Relaxed crystal structures

MnHfN2 (P2/c), relaxed in r2SCAN:
{"group": "P2/c", "cell": {"a": 5.469, "b": 3.209, "c": 5.55, "beta": 109.49}, "sites": [["Mn", "2e", 0, 0.2155, 0.25], ["Hf", "2f", 0.5, 0.7451, 0.25], ["N", "4g", 0.2693, 0.2499, 0.0078]]}

CeHfN2 (R-3m), relaxed in HSE06:
{"group": "R-3m", "cell": {"a": 3.318, "c": 17.402}, "sites": [["Ce", "3a", 0, 0, 0], ["Hf", "3b", 0, 0, 0.5], ["N", "6c", 0, 0, 0.2352]]}
